Relaxed structures from a DFT study of these cases:
- an As dangling bond (backed by two Ga and one In) with O in place of the As near the interface of Al2O3 on In0.5Ga0.5As(110)
- an As dangling bond (backed by two Ga and one In) near the interface of Al2O3 on In0.5Ga0.5As(110)

They can include metastable forms and reference structures, such as a clean host or a free molecule. Learned potentials proposed many of the starting structures, and made any amorphous part.

A periodic cell (Al60As53Ga30H3In24O91, charge +2), relaxed in r2SCAN:
261
Lattice="11.849 0 0 0 12.4576 0 0.4713 -0.3127 30.4117" pbc="T T T"
As 1.651 4.139 0.147
As 1.636 8.236 0.194
As 7.348 8.272 0.179
As 1.635 12.445 0.311
As 7.801 4.146 0.42
Ga 3.099 6.184 0.491
Ga 9.068 1.902 0.624
Ga 8.885 6.456 0.64
Ga 8.933 10.033 0.714
Ga 2.734 10.307 0.81
As 7.725 12.285 0.8
Ga 2.765 2.105 0.856
H 8.539 12.305 2.078
In 0.224 4.144 2.35
In 0.276 8.23 2.429
In 6.125 4.179 2.491
In 6.064 8.225 2.464
In 0.18 12.371 2.493
As 10.485 2.046 2.62
As 4.458 2.137 2.63
As 4.433 6.184 2.594
As 10.43 6.217 2.551
As 4.407 10.275 2.612
As 10.447 10.26 2.64
In 5.849 12.413 2.688
As 1.733 -0.039 4.637
Ga 9.012 2.028 4.635
As 1.696 4.136 4.578
As 7.663 4.125 4.628
Ga 9.045 6.194 4.628
As 1.739 8.237 4.626
As 7.64 8.26 4.589
As 7.609 -0.04 4.668
Ga 3.075 2.066 4.698
Ga 3.131 6.164 4.668
Ga 3.077 10.316 4.69
Ga 9.008 10.325 4.658
In 0.139 -0.033 6.71
As 10.369 2.041 6.714
In 0.125 4.114 6.671
In 6.081 4.114 6.731
As 4.468 6.189 6.746
As 10.368 6.196 6.726
In 0.126 8.261 6.684
In 6.078 8.254 6.695
As 4.473 10.342 6.727
As 10.378 10.356 6.721
In 6.058 -0.03 6.774
As 4.455 2.056 6.769
As 1.727 -0.037 8.802
As 7.659 -0.038 8.843
Ga 3.083 2.042 8.84
Ga 9.026 2.03 8.801
As 1.71 4.117 8.775
As 7.65 4.112 8.847
Ga 3.085 6.182 8.791
Ga 9.028 6.179 8.817
As 1.714 8.269 8.775
As 7.667 8.271 8.791
Ga 3.095 10.328 8.772
Ga 9.04 10.341 8.799
As 4.46 6.198 10.845
As 4.464 10.343 10.815
In 0.175 -0.038 10.918
In 6.042 -0.028 10.917
As 4.443 2.047 10.933
As 10.4 2.034 10.859
In 6.05 4.11 10.946
In 12.004 4.101 10.889
As 10.403 6.19 10.892
In 6.068 8.256 10.87
In 12.016 8.258 10.894
As 10.396 10.348 10.867
Ga 9.006 2.04 12.91
As 1.794 4.093 12.95
Ga 3.178 6.14 12.944
Ga 3.139 10.328 12.892
Ga 8.915 10.345 12.855
As 1.762 -0.038 13.018
As 7.605 -0.001 13.003
As 7.654 4.126 13.041
Ga 9.039 6.177 12.965
As 1.771 8.236 12.969
As 7.625 8.226 12.97
Ga 3.184 2.039 13.084
As 10.431 2.102 14.905
As 10.258 10.313 14.868
As 4.598 10.365 14.858
In 11.822 -0.078 14.981
In 12.066 4.122 15.025
As 10.406 6.148 15.033
In 11.919 8.313 14.999
As 4.48 6.06 15.056
In 6.005 8.179 15.063
In 6.195 -0.015 15.294
As 4.571 2.094 15.253
In 6.359 4.059 15.354
Ga 2.643 6.419 16.698
Ga 3.057 10.308 16.731
O 8.132 4.037 16.816
As 1.681 -0.085 16.905
Ga 8.944 5.771 17.006
Ga 8.945 10.22 16.953
Ga 2.843 2.041 17.053
Ga 9.277 2.379 17.076
As 1.432 8.477 17.143
As 7.556 7.94 17.178
As 7.876 0.124 17.312
As 1.475 4.231 17.324
H 4.033 10.447 17.961
O 3.6 6.623 18.328
O 10.342 9.962 18.276
O 10.6 2.863 18.383
O 9.871 5.487 18.786
O 3.403 1.444 18.895
O 10.439 0.431 19.067
O 5.035 4.046 19.108
Al 11.277 4.42 19.066
Al 10.982 11.323 19.216
Al 2.084 0.13 19.288
Al 3.85 5.271 19.396
Al 3.869 7.835 19.581
Al 7.035 8.429 19.612
O 5.168 9.018 19.558
O 8.044 9.871 19.625
Al 9.746 9.08 19.721
O 0.799 11.156 19.707
Al 11.081 1.798 19.904
O 8.762 7.651 19.873
Al 4.034 2.669 19.99
O 6.267 11.575 19.998
O 1.067 1.374 20.22
O 2.807 4.088 20.205
Al 8.977 6.011 20.236
O 3.197 11.267 20.227
O 2.298 8.344 20.34
Al 4.86 10.614 20.301
O 5.935 2.275 20.417
Al 6.248 3.988 20.412
O 0.681 5.675 20.381
O 7.343 5.357 20.499
O 4.544 6.491 20.516
Al 1.889 10.09 20.533
O 11.29 8.517 20.644
O 10.894 3.578 20.681
Al 8.113 11.173 20.75
Al 6.305 0.649 20.77
O 10.058 10.696 20.758
Al 0.783 7.367 20.884
O 8.036 0.496 21.101
O 6.702 7.929 21.381
Al 1.668 4.605 21.463
Al 5.941 6.305 21.611
O 10.645 1.199 21.685
O 3.52 2.127 21.658
Al 1.818 1.779 21.759
O 9.821 5.903 21.837
O 5.447 4.486 21.915
Al 11.175 9.922 21.972
O 5.207 0.378 22.059
O 1.179 9.945 22.143
O 4.974 10.168 22.07
Al 8.988 1.39 22.23
Al 10.193 4.165 22.216
O 7.746 10.463 22.371
O 1.112 3.201 22.485
Al 6.442 9.236 22.537
O 8.711 3.127 22.59
O 2.623 5.428 22.694
O 0.555 7.048 22.69
O 1.39 0.492 22.931
Al 11.441 0.405 23.044
Al 4.792 1.943 22.99
Al 10.612 7.123 22.986
O 5.19 6.581 23.17
O 10.408 8.852 23.166
Al 4.733 11.573 23.225
Al 4.317 5.013 23.342
O 11.018 11.22 23.283
O 8.919 0.415 23.708
O 11.104 4.365 23.702
Al 1.946 9.638 23.71
O 2.871 8.156 23.813
O 6.424 1.935 23.874
Al 1.947 6.594 23.901
Al 7.936 11.362 23.937
O 4.252 3.393 24.032
O 4.062 0.708 24.148
Al 7.561 3.278 24.104
O 3.198 10.858 24.119
O 6.114 8.729 24.17
O 6.235 11.659 24.173
Al 0.441 2.983 24.282
O 11.164 1.539 24.362
Al 4.508 7.638 24.395
Al 2.316 0.564 24.462
O 6.88 4.729 24.649
O 10.093 6.688 24.604
Al 10.694 10.018 24.588
O 2.037 2.235 24.942
O 3.582 6.006 24.902
O 0.672 9.657 24.901
O 8.841 10.245 24.943
Al 9.487 1.261 25.223
Al 11.202 5.319 25.248
Al 5.973 0.632 25.273
O 8.795 2.9 25.338
O 0.881 6.38 25.373
Al 3.673 2.78 25.572
O 12.057 3.827 25.845
Al 6.533 8.504 25.888
O 2.03 -0.21 26.012
O 7.693 0.445 25.957
Al 3.309 11.02 25.953
O 7.499 7.002 26.058
Al 9.249 7.023 26.142
O 4.799 8.169 26.115
O 4.993 1.791 26.333
Al 6.822 5.302 26.279
O 4.915 11.47 26.299
O 10.753 10.317 26.364
Al 3.761 5.602 26.639
O 2.97 3.978 26.731
O 10.176 5.643 26.753
O 2.502 9.708 26.811
Al 0.636 9.939 26.756
Al 8.96 10.093 26.775
O 10.065 1.403 26.876
O 7.113 9.813 26.917
Al 8.958 3.038 27.144
O 5.351 5.43 27.086
Al 1.159 6.807 27.12
Al 1.296 3.664 27.231
O 9.43 8.363 27.274
O 2.875 6.956 27.424
O 7.708 4.299 27.474
Al 3.716 8.559 27.503
O 12.134 8.268 27.577
Al 7.893 0.329 27.723
Al 5.733 10.727 27.688
Al 1.736 0.32 27.777
O 0.924 1.973 27.807
O 0.722 5.261 27.939
O 0.484 11.459 27.953
O 9.055 11.458 27.978
Al 4.934 1.203 28.081
O 3.363 0.543 28.238
Al 11.066 1.851 28.232
O 6.256 -0.131 28.302
O 8.014 1.981 28.268
O 10.378 3.497 28.311
Al 10.835 5.199 28.339
O 4.71 9.576 28.479
Al 10.646 8.246 28.607
Al 6.92 3.313 28.84
Al 10.707 11.475 28.77
O 5.398 2.562 29.035
O 10.492 6.596 29.349
O 10.683 0.706 29.502
O 10.571 9.805 29.486
H 4.653 5.898 29.77

A periodic cell (Al60As53Ga30H3In24O91, charge +1, net moment 1 μB), relaxed in HSE06:
261
Lattice="11.849 0 0 0 12.4576 0 0.4713 -0.3127 30.4117" pbc="T T T"
As 1.634 4.122 0.176
As 1.619 8.221 0.213
As 7.357 8.267 0.195
As 1.621 12.424 0.334
As 7.808 4.143 0.439
Ga 3.085 6.179 0.512
Ga 9.071 1.914 0.65
Ga 8.896 6.46 0.667
Ga 8.946 10.036 0.725
As 7.744 12.284 0.834
Ga 2.733 2.085 0.909
Ga 2.713 10.288 0.874
H 8.563 12.295 2.112
In 0.213 4.116 2.383
In 6.112 4.147 2.512
In 0.269 8.203 2.459
In 6.058 8.195 2.482
In 0.163 12.347 2.519
As 10.481 2.017 2.647
As 4.438 6.147 2.603
As 10.433 6.186 2.575
As 4.454 2.098 2.651
As 4.406 10.237 2.65
As 10.448 10.228 2.655
In 5.838 12.379 2.702
As 1.684 4.087 4.603
As 7.649 4.072 4.643
Ga 9.023 6.154 4.646
As 1.732 8.186 4.644
As 7.62 8.21 4.609
Ga 3.057 2.022 4.721
Ga 8.991 1.985 4.661
Ga 3.122 6.122 4.681
Ga 3.062 10.276 4.733
Ga 8.986 10.282 4.667
As 1.717 12.368 4.657
As 7.591 12.367 4.682
As 10.356 1.967 6.741
In 6.058 4.047 6.741
In 11.945 4.05 6.685
As 10.355 6.125 6.738
In 6.048 8.192 6.711
In 11.947 8.198 6.684
As 10.362 10.284 6.728
In 0.111 12.359 6.724
As 4.441 1.983 6.787
As 4.458 6.113 6.759
As 4.457 10.273 6.775
In 6.035 12.361 6.786
Ga 3.041 1.972 8.84
Ga 8.997 1.956 8.82
As 1.671 4.038 8.796
Ga 3.048 6.112 8.789
Ga 8.993 6.114 8.816
As 1.685 8.191 8.775
As 7.634 8.195 8.809
Ga 3.059 10.263 8.816
Ga 9.008 10.272 8.797
As 1.691 12.341 8.825
As 7.63 4.029 8.855
As 7.629 12.341 8.861
As 4.441 6.098 10.838
As 4.404 1.944 10.932
As 10.359 1.934 10.905
In 5.998 4.009 10.918
In 11.956 4.011 10.897
As 10.37 6.095 10.893
In 6.023 8.177 10.874
In 11.97 8.176 10.867
As 4.422 10.248 10.888
As 10.363 10.26 10.876
In 5.995 12.338 10.909
In 11.985 12.333 10.93
Ga 8.867 10.279 12.845
Ga 8.941 1.933 12.936
Ga 3.145 6.061 12.918
Ga 8.959 6.068 12.924
As 1.733 8.134 12.94
As 7.517 -0.108 13.035
As 1.75 4.012 12.964
As 7.591 4.01 13.027
As 7.588 8.142 12.974
Ga 3.085 10.241 12.969
As 1.718 -0.125 13.052
Ga 3.13 1.959 13.064
As 10.257 10.226 14.838
In 11.794 8.138 14.851
As 10.386 1.993 14.955
In 12.03 4.029 15.032
As 4.444 5.99 15.049
As 10.308 5.994 14.983
As 4.471 10.192 15.041
In 11.83 12.289 15.042
In 6.003 8.087 15.073
As 4.534 2.016 15.243
In 6.053 -0.142 15.274
In 6.284 4.005 15.311
Ga 2.579 6.312 16.671
Ga 2.757 9.92 16.779
O 8.096 4.017 16.852
Ga 9.002 10.097 16.929
Ga 8.915 5.756 17.018
As 1.735 12.228 16.962
As 7.965 0.037 17.111
Ga 2.847 1.971 17.056
Ga 9.278 2.468 17.083
As 1.085 8.169 17.1
As 7.556 7.916 17.208
As 1.448 4.131 17.332
H 3.497 9.512 18.218
O 3.572 6.669 18.253
O 10.378 9.989 18.292
O 10.558 2.896 18.419
O 9.865 5.512 18.797
O 3.414 1.487 18.912
O 10.469 0.46 19.074
O 5.034 4.123 19.093
Al 11.272 4.45 19.078
Al 11.025 11.357 19.216
Al 2.107 0.162 19.319
Al 3.875 5.386 19.387
Al 3.88 8.015 19.376
Al 7.071 8.501 19.634
O 5.279 9.128 19.568
O 8.083 9.94 19.639
Al 9.778 9.137 19.747
O 0.827 11.193 19.763
Al 11.095 1.831 19.913
O 8.795 7.713 19.882
Al 4.034 2.757 19.975
O 6.308 11.679 19.98
O 1.087 1.416 20.228
O 2.832 4.185 20.193
Al 8.986 6.07 20.241
O 3.255 11.293 20.195
O 2.306 8.384 20.298
Al 4.933 10.687 20.345
O 5.958 2.357 20.417
Al 6.245 4.076 20.39
O 0.684 5.725 20.377
O 4.587 6.664 20.4
O 7.352 5.427 20.49
Al 1.945 10.117 20.531
O 10.919 3.618 20.692
O 11.314 8.569 20.665
Al 6.336 0.734 20.785
O 10.094 10.747 20.77
Al 8.159 11.24 20.765
Al 0.814 7.42 20.862
O 8.066 0.568 21.109
O 6.752 8 21.402
Al 1.682 4.673 21.451
O 3.54 2.198 21.644
Al 5.912 6.414 21.559
O 10.67 1.248 21.686
Al 1.84 1.844 21.758
O 9.843 5.957 21.836
O 5.409 4.601 21.857
Al 11.23 9.973 21.973
O 5.222 0.44 22.052
O 1.235 9.988 22.146
O 5.02 10.241 22.095
Al 9.021 1.455 22.239
Al 10.222 4.226 22.217
O 7.776 10.539 22.383
O 1.139 3.267 22.477
O 8.744 3.185 22.599
Al 6.485 9.3 22.555
O 2.634 5.493 22.683
O 0.584 7.101 22.678
O 1.418 0.558 22.93
Al 11.471 0.462 23.043
Al 4.807 2.004 22.98
Al 10.649 7.181 22.978
O 5.181 6.659 23.133
O 10.453 8.911 23.173
Al 4.76 11.643 23.238
Al 4.325 5.084 23.314
O 11.068 11.275 23.28
O 8.959 0.476 23.71
O 11.136 4.421 23.697
Al 1.979 9.701 23.721
O 2.894 8.217 23.826
O 6.446 1.998 23.859
Al 1.969 6.658 23.892
O 4.282 3.461 24.009
Al 7.966 11.435 23.954
O 4.083 0.771 24.135
Al 7.592 3.33 24.107
O 3.223 10.928 24.125
O 6.148 8.772 24.176
O 6.264 11.732 24.169
Al 0.472 3.043 24.272
O 11.194 1.601 24.353
Al 4.53 7.692 24.387
Al 2.341 0.621 24.462
O 6.912 4.778 24.647
O 10.127 6.739 24.595
Al 10.73 10.077 24.585
O 2.069 2.296 24.925
O 3.607 6.059 24.884
O 0.705 9.724 24.904
O 8.88 10.315 24.938
Al 9.525 1.326 25.219
Al 11.239 5.374 25.241
Al 6 0.697 25.268
O 8.82 2.953 25.34
O 0.911 6.435 25.367
Al 3.701 2.844 25.551
O 12.094 3.881 25.832
O 7.719 0.499 25.94
Al 6.56 8.534 25.892
O 2.053 -0.146 26.012
Al 3.329 11.088 25.964
O 7.532 7.039 26.055
Al 9.281 7.065 26.133
O 4.825 8.205 26.103
O 5.004 1.841 26.315
Al 6.85 5.341 26.279
O 4.942 11.524 26.282
O 10.781 10.354 26.359
Al 3.784 5.657 26.622
O 2.994 4.033 26.714
O 10.208 5.686 26.738
O 2.529 9.765 26.806
Al 0.659 9.986 26.759
Al 8.993 10.134 26.767
O 10.094 1.455 26.867
O 7.144 9.854 26.898
Al 8.984 3.084 27.146
O 5.372 5.481 27.062
Al 1.183 6.855 27.119
Al 1.322 3.708 27.225
O 9.458 8.403 27.26
O 2.899 7.01 27.407
O 7.727 4.336 27.474
Al 3.741 8.61 27.485
O 12.158 8.314 27.57
Al 7.923 0.373 27.706
Al 5.765 10.772 27.663
Al 1.756 0.363 27.791
O 0.944 2.017 27.801
O 0.75 5.305 27.928
O 0.502 11.502 27.945
O 9.08 11.502 27.959
Al 4.952 1.239 28.065
O 3.388 0.567 28.233
Al 11.086 1.894 28.236
O 6.285 -0.088 28.276
O 8.047 2.018 28.258
O 10.404 3.544 28.299
Al 10.862 5.245 28.328
O 4.75 9.617 28.442
Al 10.668 8.282 28.603
Al 6.952 3.34 28.844
Al 10.725 11.512 28.772
O 5.43 2.597 28.998
O 10.509 6.634 29.332
O 10.694 0.741 29.491
O 10.577 9.84 29.474
H 4.631 5.873 29.774

A periodic cell (Al60As53Ga30H3In24O91), relaxed in HSE06:
261
Lattice="11.849 0 0 0 12.4576 0 0.4713 -0.3127 30.4117" pbc="T T T"
As 1.643 4.131 0.173
As 1.625 8.231 0.207
As 7.365 8.26 0.192
As 1.631 12.442 0.322
As 7.81 4.134 0.431
Ga 3.094 6.191 0.508
Ga 9.075 1.906 0.653
Ga 8.902 6.448 0.662
Ga 8.954 10.024 0.727
As 7.75 12.278 0.833
Ga 2.751 2.1 0.901
Ga 2.725 10.3 0.85
H 8.569 12.287 2.11
In 0.227 4.13 2.384
In 6.12 4.164 2.512
In 0.277 8.217 2.457
In 6.067 8.212 2.482
In 0.172 12.364 2.509
As 10.489 2.033 2.642
As 4.463 2.116 2.648
As 4.445 6.166 2.598
As 10.44 6.197 2.568
As 4.414 10.257 2.627
As 10.458 10.243 2.65
In 5.849 12.398 2.708
As 1.691 4.117 4.603
As 7.657 4.104 4.639
Ga 9.035 6.185 4.646
As 1.738 8.217 4.64
As 7.63 8.241 4.603
As 1.725 12.398 4.643
Ga 9.002 2.018 4.667
Ga 3.066 2.053 4.722
Ga 3.13 6.153 4.681
Ga 3.071 10.306 4.713
Ga 8.998 10.313 4.669
As 7.601 12.399 4.683
In 0.12 -0.049 6.715
As 10.362 2.015 6.745
In 0.109 4.094 6.695
In 6.066 4.093 6.743
As 10.367 6.17 6.733
In 0.11 8.244 6.692
In 6.057 8.236 6.711
As 4.467 10.319 6.746
As 10.371 10.331 6.725
In 6.044 -0.047 6.793
As 4.447 2.03 6.784
As 4.463 6.159 6.754
As 1.702 -0.054 8.805
Ga 9.005 2.024 8.841
As 1.68 4.097 8.803
As 7.635 4.095 8.847
Ga 3.061 6.169 8.797
Ga 9.008 6.171 8.819
As 1.693 8.248 8.781
As 7.645 8.249 8.799
Ga 3.068 10.321 8.787
Ga 9.008 10.335 8.799
As 7.634 -0.049 8.865
Ga 3.057 2.034 8.853
As 4.441 6.16 10.846
As 4.453 10.315 10.826
In 6.008 -0.039 10.931
In 11.973 -0.034 10.899
As 4.425 2.033 10.939
As 10.351 2.024 10.934
In 6.04 4.09 10.945
In 11.964 4.085 10.914
As 10.374 6.17 10.894
In 6.034 8.231 10.871
In 11.96 8.26 10.874
As 10.36 10.34 10.865
Ga 8.976 6.143 12.95
Ga 3.083 6.183 12.902
As 1.708 8.257 12.943
Ga 3.116 10.33 12.893
Ga 8.886 10.33 12.862
As 1.77 -0.038 12.958
As 7.557 -0.034 13.034
Ga 8.942 2.012 13.004
As 1.733 4.099 12.99
As 7.581 8.209 12.978
Ga 3.157 2.062 13.088
As 7.582 4.098 13.07
In 11.843 -0.12 14.861
As 10.252 10.282 14.864
As 4.533 10.422 14.903
As 10.401 2.023 15.038
As 10.334 6.11 15.019
As 4.343 6.171 15.01
In 11.857 8.258 14.957
In 11.989 4.081 15.062
In 5.934 8.246 15.053
As 4.555 2.137 15.242
In 6.194 0.024 15.314
In 6.165 4.255 15.327
Ga 2.563 6.468 16.705
Ga 2.951 10.258 16.739
O 7.524 4.598 16.818
As 1.628 -0.08 16.905
Ga 8.718 5.934 16.894
Ga 8.902 10.223 16.921
Ga 2.821 2.039 17.019
As 7.508 8.106 17.161
As 1.289 8.464 17.154
As 1.433 4.242 17.346
Ga 9.74 1.397 17.352
As 7.764 -0.068 17.461
H 3.86 10.293 18.042
O 3.562 6.648 18.326
O 10.324 9.931 18.281
O 10.639 2.704 18.433
O 9.792 5.403 18.758
O 10.567 0.404 18.94
O 3.407 1.451 18.889
Al 11.164 4.32 18.938
O 4.99 4.063 19.101
Al 11.026 11.251 19.189
Al 2.122 0.134 19.267
Al 3.802 5.287 19.384
Al 3.868 7.856 19.566
Al 7.038 8.431 19.612
O 5.172 9.031 19.596
Al 9.737 9.067 19.729
O 8.061 9.845 19.718
O 0.83 11.155 19.709
O 8.764 7.626 19.832
Al 11.176 1.78 19.944
Al 4.031 2.687 19.971
O 6.28 11.557 20.076
O 1.107 1.345 20.248
O 2.798 4.082 20.217
Al 8.974 5.989 20.202
O 3.224 11.302 20.267
O 5.95 2.298 20.382
Al 6.224 4.019 20.369
O 2.325 8.393 20.357
Al 4.869 10.611 20.351
O 7.328 5.373 20.521
O 0.778 5.769 20.455
O 4.54 6.501 20.497
Al 1.923 10.122 20.551
Al 6.327 0.677 20.744
O 10.954 3.593 20.662
O 11.281 8.535 20.683
O 10.093 10.742 20.746
Al 8.098 11.19 20.766
Al 0.82 7.428 20.927
O 8.061 0.523 21.085
O 6.71 7.937 21.391
Al 1.672 4.634 21.464
O 10.665 1.166 21.64
Al 5.939 6.312 21.593
O 3.559 2.137 21.654
Al 1.867 1.79 21.769
O 9.84 5.923 21.818
O 5.429 4.49 21.896
Al 11.181 9.943 21.973
O 5.267 0.42 22.072
O 1.192 9.966 22.15
O 4.989 10.188 22.119
Al 9.017 1.407 22.215
Al 10.248 4.2 22.186
O 7.762 10.487 22.4
O 1.138 3.203 22.482
Al 6.466 9.247 22.546
O 8.776 3.141 22.581
O 2.616 5.433 22.724
O 0.576 7.123 22.738
O 1.419 0.506 22.934
Al 11.475 0.418 23.028
Al 4.83 1.981 22.978
Al 10.63 7.151 22.975
O 5.193 6.584 23.158
O 10.412 8.882 23.178
Al 4.768 11.618 23.237
Al 4.311 5.026 23.32
O 11.042 11.242 23.287
O 8.945 0.44 23.694
O 11.151 4.395 23.68
Al 1.964 9.664 23.715
O 2.899 8.188 23.826
O 6.464 1.981 23.872
Al 1.965 6.626 23.913
O 4.282 3.416 24.033
Al 7.96 11.393 23.951
O 4.095 0.742 24.138
Al 7.621 3.308 24.086
O 3.192 10.916 24.122
O 6.144 8.72 24.174
O 6.263 11.7 24.19
O 11.18 1.569 24.321
Al 0.477 2.999 24.261
Al 4.531 7.641 24.392
Al 2.352 0.555 24.462
O 6.957 4.757 24.636
O 10.12 6.7 24.594
Al 10.719 10.04 24.591
O 2.063 2.233 24.93
O 3.596 6.029 24.9
O 0.695 9.688 24.906
O 8.873 10.287 24.952
Al 6.025 0.695 25.249
Al 9.521 1.287 25.204
Al 11.239 5.337 25.233
O 8.836 2.921 25.329
O 0.908 6.396 25.385
Al 3.692 2.783 25.558
O 12.091 3.838 25.823
O 7.731 0.479 25.939
Al 6.556 8.495 25.893
O 2.053 -0.19 26.026
Al 3.317 11.033 25.966
O 7.529 7.003 26.063
Al 9.279 7.024 26.133
O 4.825 8.162 26.112
O 5.014 1.796 26.319
Al 6.857 5.301 26.269
O 4.925 11.446 26.294
O 10.777 10.311 26.367
Al 3.781 5.608 26.627
O 2.99 3.983 26.716
O 10.207 5.644 26.735
O 2.521 9.708 26.809
Al 0.655 9.942 26.763
Al 8.987 10.093 26.774
O 10.103 1.416 26.852
O 7.142 9.81 26.907
O 5.374 5.419 27.047
Al 8.99 3.043 27.134
Al 1.184 6.812 27.131
Al 1.316 3.665 27.219
O 9.455 8.362 27.262
O 2.901 6.96 27.422
O 7.734 4.294 27.466
Al 3.741 8.563 27.496
O 12.155 8.271 27.575
Al 7.923 0.335 27.704
Al 5.757 10.723 27.67
Al 1.76 0.323 27.805
O 0.945 1.978 27.803
O 0.745 5.26 27.929
O 0.504 11.458 27.948
O 9.078 11.465 27.959
Al 4.961 1.199 28.065
O 3.394 0.542 28.234
Al 11.086 1.852 28.227
O 6.287 -0.132 28.27
O 8.057 1.98 28.255
O 10.405 3.502 28.292
Al 10.858 5.204 28.326
O 4.747 9.567 28.461
Al 10.664 8.246 28.604
Al 6.962 3.304 28.839
Al 10.725 11.477 28.768
O 5.444 2.555 29
O 10.509 6.596 29.329
O 10.697 0.704 29.483
O 10.578 9.807 29.471
H 4.637 5.884 29.766
